Relaxed structures: P-4m2 AlInAs2(001) [zincblende (100)] on P63/mmc MoTe2(0001)

6 cells of AlInAs2(001) on 10 of MoTe2(0001), with [1-10] along [1-100]; the film is strained by +4.9% and +0.9% in the plane and −3.2% along its normal. The learned potential PET-MAD placed the film on the substrate, for up to three pairs of terminations. DFT then relaxed up to 6 Å on each side of the interface, with the rest of the substrate held and the rest of the film rigid, and the same atoms of each slab alone.

The interface (24 Al, 48 As, 24 In, 40 Mo and 80 Te atoms), relaxed in r2SCAN+rVV10:
216
Lattice="0 6.1415 0 -17.7291 0 0 0 0 61.44" pbc="T T F"
Te -15.961 1.024 6.514
Te -12.415 1.024 6.514
Te -8.87 1.024 6.514
Te -5.324 1.024 6.514
Te -1.778 1.024 6.514
Te -14.188 4.094 6.514
Te -10.642 4.094 6.514
Te -7.097 4.094 6.514
Te -3.551 4.094 6.514
Te -0.005 4.094 6.514
Mo -14.19 2.048 8.303
Mo -10.644 2.048 8.303
Mo -7.099 2.048 8.303
Mo -3.553 2.048 8.303
Mo -0.007 2.048 8.303
Mo -15.963 5.119 8.303
Mo -12.417 5.119 8.303
Mo -8.871 5.119 8.303
Mo -5.326 5.119 8.303
Mo -1.78 5.119 8.303
Te -15.962 1.024 10.097
Te -12.416 1.024 10.097
Te -8.87 1.024 10.097
Te -5.325 1.024 10.097
Te -1.779 1.024 10.097
Te -14.189 4.094 10.097
Te -10.643 4.094 10.097
Te -7.098 4.094 10.097
Te -3.552 4.094 10.097
Te -0.006 4.094 10.097
Te -14.183 2.047 13.575
Te -10.637 2.047 13.575
Te -7.092 2.047 13.575
Te -3.546 2.047 13.575
Te 0 2.047 13.575
Te -15.956 5.118 13.575
Te -12.41 5.118 13.575
Te -8.865 5.118 13.575
Te -5.319 5.118 13.575
Te -1.773 5.118 13.575
Mo -15.956 1.024 15.37
Mo -12.41 1.024 15.37
Mo -8.865 1.024 15.37
Mo -5.319 1.024 15.37
Mo -1.773 1.024 15.37
Mo -14.183 4.094 15.37
Mo -10.637 4.094 15.37
Mo -7.092 4.094 15.37
Mo -3.546 4.094 15.37
Mo 0 4.094 15.37
Te -14.183 2.047 17.166
Te -10.637 2.047 17.166
Te -7.092 2.047 17.166
Te -3.546 2.047 17.166
Te 0 2.047 17.166
Te -15.956 5.118 17.166
Te -12.41 5.118 17.166
Te -8.865 5.118 17.166
Te -5.319 5.118 17.166
Te -1.773 5.118 17.166
Te -15.956 1.024 20.695
Te -12.41 1.024 20.695
Te -8.865 1.024 20.695
Te -5.319 1.024 20.695
Te -1.773 1.024 20.695
Te -14.183 4.094 20.695
Te -10.637 4.094 20.695
Te -7.092 4.094 20.695
Te -3.546 4.094 20.695
Te 0 4.094 20.695
Mo -14.183 2.047 22.49
Mo -10.637 2.047 22.49
Mo -7.092 2.047 22.49
Mo -3.546 2.047 22.49
Mo 0 2.047 22.49
Mo -15.956 5.118 22.49
Mo -12.41 5.118 22.49
Mo -8.865 5.118 22.49
Mo -5.319 5.118 22.49
Mo -1.773 5.118 22.49
Te -15.956 1.024 24.285
Te -12.41 1.024 24.285
Te -8.865 1.024 24.285
Te -5.319 1.024 24.285
Te -1.773 1.024 24.285
Te -14.183 4.094 24.285
Te -10.637 4.094 24.285
Te -7.092 4.094 24.285
Te -3.546 4.094 24.285
Te 0 4.094 24.285
Te -10.631 2.043 27.763
Te -3.528 2.045 27.753
Te -17.726 2.052 27.761
Te -14.173 2.051 27.752
Te -7.093 2.056 27.75
Te -15.95 5.124 27.765
Te -12.4 5.112 27.779
Te -8.864 5.126 27.752
Te -5.306 5.123 27.77
Te -1.763 5.115 27.762
Mo -15.944 1.045 29.548
Mo -5.312 1.058 29.544
Mo -7.107 4.099 29.541
Mo -12.409 1.036 29.559
Mo -8.856 1.026 29.557
Mo -1.765 1.018 29.559
Mo -17.725 4.095 29.556
Mo -14.187 4.079 29.557
Mo -10.607 4.079 29.559
Mo -3.521 4.074 29.557
Te -7.088 2.071 31.349
Te -15.955 5.146 31.333
Te -12.393 5.099 31.315
Te -5.314 5.131 31.288
Te -14.181 2.05 31.365
Te -10.631 2.032 31.365
Te -3.532 2.033 31.363
Te -17.721 2.052 31.356
Te -8.855 5.127 31.358
Te -1.766 5.105 31.355
In -11.559 5.136 34.447
In -17.45 5.125 34.519
In -5.622 5.121 34.45
As -7.362 0.735 34.864
As -13.274 0.766 34.89
As -1.447 0.763 34.863
As -15.733 3.338 34.866
As -9.821 3.372 34.855
As -3.895 3.363 34.889
Al -17.453 2.053 36.242
Al -11.541 2.059 36.236
Al -5.635 2.055 36.232
Al -14.493 5.12 36.252
Al -8.589 5.124 36.251
Al -2.682 5.135 36.258
As -15.985 0.509 37.558
As -10.074 0.518 37.559
As -4.169 0.521 37.562
As -13.009 3.594 37.561
As -7.103 3.591 37.558
As -1.191 3.599 37.559
In -14.498 2.055 39.11
In -8.589 2.055 39.11
In -2.679 2.055 39.11
In -17.453 5.126 39.11
In -11.543 5.126 39.11
In -5.634 5.126 39.11
As -13.022 0.52 40.662
As -7.112 0.52 40.662
As -1.202 0.52 40.662
As -15.977 3.591 40.662
As -10.067 3.591 40.662
As -4.157 3.591 40.662
Al -17.454 2.054 41.965
Al -11.544 2.054 41.965
Al -5.634 2.054 41.965
Al -14.499 5.125 41.965
Al -8.589 5.125 41.965
Al -2.68 5.125 41.965
As -15.976 0.52 43.269
As -10.066 0.52 43.269
As -4.156 0.52 43.269
As -13.021 3.59 43.269
As -7.111 3.59 43.269
As -1.201 3.59 43.269
In -14.498 2.055 44.821
In -8.589 2.055 44.821
In -2.679 2.055 44.821
In -17.453 5.126 44.821
In -11.543 5.126 44.821
In -5.634 5.126 44.821
As -13.022 0.52 46.373
As -7.112 0.52 46.373
As -1.202 0.52 46.373
As -15.977 3.591 46.373
As -10.067 3.591 46.373
As -4.157 3.591 46.373
Al -17.454 2.054 47.676
Al -11.544 2.054 47.676
Al -5.634 2.054 47.676
Al -14.499 5.125 47.676
Al -8.589 5.125 47.676
Al -2.68 5.125 47.676
As -15.976 0.52 48.98
As -10.066 0.52 48.98
As -4.156 0.52 48.98
As -13.021 3.59 48.98
As -7.111 3.59 48.98
As -1.201 3.59 48.98
In -14.498 2.055 50.532
In -8.589 2.055 50.532
In -2.679 2.055 50.532
In -17.453 5.126 50.532
In -11.543 5.126 50.532
In -5.634 5.126 50.532
As -13.033 0.527 52.084
As -7.123 0.527 52.084
As -1.213 0.527 52.084
As -15.963 3.585 52.085
As -10.053 3.585 52.085
As -4.143 3.585 52.085
Al -17.458 2.061 53.402
Al -11.549 2.061 53.402
Al -5.639 2.061 53.402
Al -14.504 5.134 53.418
Al -8.594 5.134 53.418
Al -2.684 5.134 53.418
As -16.233 0.291 54.794
As -10.323 0.291 54.794
As -4.413 0.291 54.794
As -12.771 3.834 54.796
As -6.862 3.834 54.796
As -0.952 3.834 54.796
In -14.503 2.063 54.964
In -8.593 2.063 54.964
In -2.683 2.063 54.964

The strained slab of P-4m2 AlInAs2(001) [zincblende (100)] alone (24 Al, 48 As and 24 In atoms), relaxed in r2SCAN+rVV10:
96
Lattice="0 6.1415 0 -17.7291 0 0 0 0 33.6" pbc="T T F"
In -17.454 5.122 6.578
In -11.545 5.121 6.578
In -5.635 5.122 6.578
As -13.271 0.746 6.819
As -7.362 0.746 6.818
As -1.452 0.746 6.818
As -15.727 3.356 6.818
As -9.817 3.356 6.817
As -3.907 3.356 6.817
Al -17.453 2.051 8.198
Al -11.544 2.051 8.198
Al -5.634 2.051 8.198
Al -14.499 5.122 8.219
Al -8.59 5.122 8.218
Al -2.68 5.122 8.219
As -15.985 0.514 9.535
As -10.075 0.514 9.534
As -4.165 0.514 9.534
As -13.012 3.59 9.534
As -7.102 3.59 9.534
As -1.192 3.59 9.534
In -14.499 2.053 11.084
In -8.59 2.053 11.084
In -2.68 2.053 11.084
In -17.454 5.123 11.084
In -11.544 5.123 11.084
In -5.635 5.123 11.084
As -13.023 0.517 12.636
As -7.113 0.517 12.636
As -1.203 0.517 12.636
As -15.978 3.588 12.636
As -10.068 3.588 12.636
As -4.158 3.588 12.636
Al -17.455 2.051 13.939
Al -11.545 2.051 13.939
Al -5.635 2.051 13.939
Al -14.5 5.122 13.939
Al -8.59 5.122 13.939
Al -2.68 5.122 13.939
As -15.976 0.517 15.243
As -10.067 0.517 15.243
As -4.157 0.517 15.243
As -13.022 3.588 15.243
As -7.112 3.588 15.243
As -1.202 3.588 15.243
In -14.499 2.053 16.795
In -8.59 2.053 16.795
In -2.68 2.053 16.795
In -17.454 5.123 16.795
In -11.544 5.123 16.795
In -5.635 5.123 16.795
As -13.023 0.517 18.347
As -7.113 0.517 18.347
As -1.203 0.517 18.347
As -15.978 3.588 18.347
As -10.068 3.588 18.347
As -4.158 3.588 18.347
Al -17.455 2.051 19.651
Al -11.545 2.051 19.651
Al -5.635 2.051 19.651
Al -14.5 5.122 19.651
Al -8.59 5.122 19.651
Al -2.68 5.122 19.651
As -15.976 0.517 20.954
As -10.067 0.517 20.954
As -4.157 0.517 20.954
As -13.022 3.588 20.954
As -7.112 3.588 20.954
As -1.202 3.588 20.954
In -14.499 2.053 22.507
In -8.59 2.053 22.507
In -2.68 2.053 22.507
In -17.454 5.123 22.507
In -11.544 5.123 22.507
In -5.635 5.123 22.507
As -13.034 0.525 24.059
As -7.124 0.525 24.059
As -1.214 0.525 24.059
As -15.964 3.582 24.06
As -10.054 3.582 24.06
As -4.144 3.582 24.06
Al -17.459 2.058 25.377
Al -11.55 2.058 25.377
Al -5.64 2.058 25.377
Al -14.505 5.131 25.393
Al -8.595 5.131 25.393
Al -2.685 5.131 25.393
As -16.234 0.289 26.768
As -10.324 0.289 26.768
As -4.414 0.289 26.768
As -12.772 3.831 26.771
As -6.862 3.831 26.771
As -0.953 3.831 26.771
In -14.504 2.06 26.939
In -8.594 2.06 26.939
In -2.684 2.06 26.939
